Relaxed surfaces of RhMgIn (Fdd2)

Miller indices refer to the conventional cell with roughly a = 9.3 Å, b = 5.0 Å, c = 8.8 Å. A slab's termination, or an adsorbate's site, needn't be the most stable one. Unless it was free, the lattice is the bulk crystal's, which may come from another functional.

A (100) slab (6 In, 6 Mg and 6 Rh atoms), relaxed in r2SCAN:
18
Lattice="4.9561 0 0 -2.335 4.3716 0 0 0 26.1857" pbc="T T F"
Mg 2.619 1.429 7
In 0.092 2.868 6.99
Rh 2.621 4.303 7.326
In 1.228 0.809 9.501
Rh 3.757 2.219 9.545
Mg 1.389 3.623 9.522
In 3.66 0.786 11.904
Rh 1.257 2.218 11.917
Mg -1.079 3.628 11.89
Rh 2.424 0.032 14.269
Mg 0.088 1.443 14.296
In 2.492 2.972 14.282
Rh 4.924 0.033 16.641
Mg 2.556 1.438 16.664
In 0.061 2.994 16.685
Rh 3.788 2.117 18.86
In 1.259 0.683 19.196
Mg 1.451 3.615 19.185

A (011) slab (20 In, 20 Mg and 20 Rh atoms), relaxed in r2SCAN with the first 20 atoms held:
60
Lattice="4.9561 0 0 0 18.9531 0 0 0 24.4837" pbc="T T F"
Rh 3.476 2.369 10.756
Rh 0.998 4.738 10.756
Rh 3.476 11.846 10.756
Rh 0.998 14.215 10.756
Mg 2.308 0 11.542
Mg 4.786 7.107 11.542
Mg 2.308 9.477 11.542
Mg 4.786 16.584 11.542
In 0.92 2.369 12.195
In 3.398 4.738 12.195
In 0.92 11.846 12.195
In 3.398 14.215 12.195
Rh 4.644 0 12.942
Rh 2.166 7.107 12.942
Rh 4.644 9.477 12.942
Rh 2.166 16.584 12.942
Mg 3.475 2.369 13.727
Mg 0.997 4.738 13.727
Mg 3.475 11.846 13.727
Mg 0.997 14.215 13.727
Mg 2.572 7.294 7.237
Mg 0.093 9.292 7.237
Mg 2.572 16.77 7.237
Mg 0.093 18.768 7.237
In 3.392 2.233 7.576
In 0.916 4.875 7.576
In 3.392 11.709 7.576
In 0.916 14.352 7.576
Rh 2.321 0.001 8.711
Rh 4.799 7.106 8.711
Rh 2.321 9.478 8.711
Rh 4.799 16.583 8.711
Mg 1.095 2.488 9.285
Mg 3.574 4.62 9.285
Mg 1.095 11.964 9.285
Mg 3.574 14.096 9.285
In 4.753 0.067 10.06
In 2.275 7.041 10.059
In 4.753 9.543 10.06
In 2.275 16.517 10.059
In 4.453 7.202 14.412
In 1.974 9.382 14.413
In 4.453 16.679 14.412
In 1.974 18.858 14.413
Rh 0.992 2.364 15.128
Rh 3.475 4.742 15.134
Rh 0.992 11.841 15.128
Rh 3.475 14.218 15.134
Rh 1.828 7.117 15.923
Rh 4.304 9.463 15.927
Rh 1.828 16.594 15.923
Rh 4.304 18.939 15.927
In 3.588 2.443 16.583
In 1.11 4.661 16.581
In 3.588 11.92 16.583
In 1.11 14.138 16.581
Mg 4.224 7.134 17.209
Mg 1.746 9.446 17.209
Mg 4.224 16.61 17.209
Mg 1.746 18.923 17.209

A (111) slab (16 In, 16 Mg and 16 Rh atoms), relaxed in r2SCAN with the first 22 atoms held:
48
Lattice="5.3802 0 0 -2.4145 9.6137 0 0 0 30.2184" pbc="T T F"
Mg 1.483 1.604 11.538
Mg 0.276 6.411 11.538
Mg 2.966 4.532 12.531
Mg 1.758 9.338 12.531
Rh 0.276 4.003 12.81
Rh -0.932 8.809 12.81
Rh 2.966 2.123 13.803
Rh 1.758 6.93 13.803
In 0.276 1.528 14.117
In -0.932 6.335 14.117
In 1.758 4.456 15.109
In 0.551 9.262 15.109
Mg 4.449 3.7 15.508
Mg 3.241 8.507 15.508
Mg 1.758 1.821 16.5
Mg 0.551 6.628 16.5
Rh 4.449 1.292 16.78
Rh 3.241 6.099 16.78
Rh 0.551 4.219 17.772
Rh -0.656 9.026 17.772
In 3.241 3.624 18.086
In 2.034 8.431 18.086
In 0.309 5.142 7.215
Mg 3.001 3.96 7.485
Mg 1.336 9.232 7.719
Mg 0.099 2.154 8.332
Mg -1.523 7.223 8.37
Rh 2.745 1.874 9.035
Rh 1.27 6.854 8.989
Rh -1.227 4.914 9.82
Rh 5.185 0.031 9.94
In 1.458 4.209 10.031
In 0.044 9.001 10.147
In 4.238 2.429 11.116
In 2.961 7.153 11.14
In 0.428 1.82 19.085
In -0.651 6.407 19.094
Mg 2.036 5.809 19.411
Mg 3.153 0.96 19.483
Mg -1.656 8.751 20.408
Rh 0.942 8.095 20.55
Rh 1.772 3.476 20.687
Mg 4.357 3.726 21.176
Rh 3.503 6.298 21.549
Rh 4.849 1.134 21.585
In 0.835 5.778 22.066
In 2.159 1.304 22.222
In 2.382 8.406 22.894

A (113) slab (10 In, 10 Mg and 10 Rh atoms), relaxed in r2SCAN with the first 9 atoms held:
30
Lattice="5.3802 0 0 1.7584 7.9629 0 0 0 24.6473" pbc="T T F"
Mg 5.656 6.401 10.289
Rh 5.38 0.016 11.992
In 4.173 2.69 11.962
Mg 2.966 5.266 12.086
Rh 5.656 4.947 12.592
In 4.449 7.62 12.562
Mg 1.483 2.234 12.685
Rh 2.966 3.812 14.389
In 1.758 6.486 14.359
In 5.689 3.052 7.096
Mg 3.937 5.532 7.231
In 5.701 7.81 7.304
Rh 1.191 0.484 7.471
Mg 2.9 2.531 7.936
Rh 1.365 5.377 7.977
Mg 5.235 1.395 9.615
Rh 4.121 4.205 9.635
In 2.99 6.874 9.603
In 1.422 3.772 10.162
Rh 2.603 1.217 10.294
Mg 4.181 1.147 14.492
Rh 1.489 0.774 14.975
In 5.718 3.506 15.014
Mg 4.441 6.054 15.018
Rh 6.009 7.604 16.661
In 2.834 2.329 16.796
Rh 4.288 4.574 17.118
Mg 1.508 5.08 17.299
In 3.415 7.249 17.42
Mg 5.457 1.898 17.54
